Relaxed crystal structures

Sr2ScSbO6 (Fm-3m), relaxed in r2SCAN:
{"group": "Fm-3m", "cell": {"a": 8.065}, "sites": [["Sr", "8c", 0.25, 0.25, 0.25], ["Sc", "4a", 0, 0, 0], ["Sb", "4b", 0.5, 0.5, 0.5], ["O", "24e", 0.2561, 0, 0]]}

Sr2YBiO6 (Fm-3m), relaxed in r2SCAN:
{"group": "Fm-3m", "cell": {"a": 8.49}, "sites": [["Sr", "8c", 0.25, 0.25, 0.25], ["Y", "4a", 0, 0, 0], ["Bi", "4b", 0.5, 0.5, 0.5], ["O", "24e", 0.2568, 0, 0]]}
